Relaxed point defects in Zn2BeO3 (Cmc21)

Each is one defect in a periodic cell, named by the atoms that it adds and removes. Nearby atoms may have rearranged, and its site needn't be the most stable one. Unless it was free, the lattice is the bulk crystal's, which may come from another functional.

One Zn vacancy (Be16O48Zn31, net moment 2 μB), relaxed in r2SCAN+rVV10:
95
Lattice="0 -10.5607 0 9.1588 5.2804 0 0 -15.8411 9.6862" pbc="T T T"
Be 4.605 -3.457 0.001
Be 0.04 -0.817 -0.001
Be 9.142 -0.801 0.013
Zn 7.725 1.73 0.002
Be 4.633 1.842 0.015
O 0.012 -11.201 1.65
O 4.609 -8.546 1.659
O 4.586 -3.275 1.655
O 9.144 -0.623 1.656
O 3.237 -11.544 1.962
O 7.822 -8.886 1.966
O 3.247 -6.259 1.963
O 5.937 -6.248 1.963
O 1.355 -3.622 1.954
O 7.825 -3.619 1.963
O 5.925 -0.976 1.961
O 1.347 -8.902 2.123
Zn 3.106 -9.615 2.331
Zn 1.463 -7.006 2.335
Zn 1.471 -12.269 2.408
Be 0.004 -9.739 2.421
Zn 6.052 -9.63 2.416
Be 4.591 -7.086 2.425
Zn 7.704 -6.972 2.417
Be 0.008 -4.449 2.421
Zn 3.127 -4.352 2.405
Zn 6.054 -4.335 2.405
Be 4.579 -1.81 2.422
Zn 7.695 -1.711 2.404
O 0.002 -15.194 4.068
O 4.578 -12.558 4.081
O 4.585 -7.273 4.08
O 9.133 -4.66 4.094
O 3.237 -14.854 4.379
O 1.345 -12.223 4.382
O 7.81 -12.216 4.378
O 3.253 -9.586 4.358
O 5.931 -9.575 4.387
O 1.351 -6.922 4.353
O 7.812 -6.939 4.393
O 5.922 -4.292 4.389
Be 0.006 -16.666 4.819
Zn 1.471 -14.132 4.82
Zn 3.11 -11.484 4.831
Zn 6.039 -11.486 4.83
Zn 7.7 -8.85 4.822
Zn 1.473 -8.845 4.753
Be 4.58 -8.744 4.835
Zn 3.112 -6.204 4.825
Zn 6.043 -6.203 4.835
Zn 7.694 -3.563 4.826
Be 4.573 -14.023 4.85
Be 0.004 -11.398 4.858
O 0.005 -16.495 6.47
O 4.568 -13.847 6.51
O 0.016 -11.222 6.513
O 4.575 -8.56 6.499
O 1.352 -19.471 6.762
O 3.23 -16.807 6.805
O 5.924 -16.823 6.814
O 1.342 -14.198 6.79
O 7.818 -14.187 6.803
O 3.222 -11.564 6.812
O 5.926 -11.535 6.807
O 7.817 -8.901 6.79
Be 0.015 -20.302 7.241
Zn 3.112 -20.209 7.236
Zn 1.465 -17.565 7.228
Zn 6.04 -14.907 7.244
Zn 7.7 -12.269 7.238
Be 4.571 -17.651 7.264
Zn 7.695 -17.555 7.253
Zn 3.075 -14.892 7.322
Be 4.583 -12.378 7.265
Zn 1.456 -12.331 7.318
Be 9.156 -9.755 7.255
Zn 6.05 -9.617 7.262
O 0.006 -20.455 8.911
O 4.573 -17.835 8.922
O 4.616 -12.546 8.927
O 9.08 -10.004 8.853
O 1.35 -22.626 9.215
O 3.269 -20.154 9.217
O 5.978 -20.1 9.239
O 1.36 -17.519 9.214
O 7.816 -17.484 9.231
O 3.407 -14.922 9.211
O 5.975 -14.848 9.228
O 7.823 -12.218 9.22
Zn 3.128 -22.083 9.676
Zn 6.066 -22.01 9.672
Zn 1.503 -19.423 9.667
Zn 7.826 -19.397 9.672
Zn 3.094 -16.753 9.673
Zn 6.04 -16.774 9.67
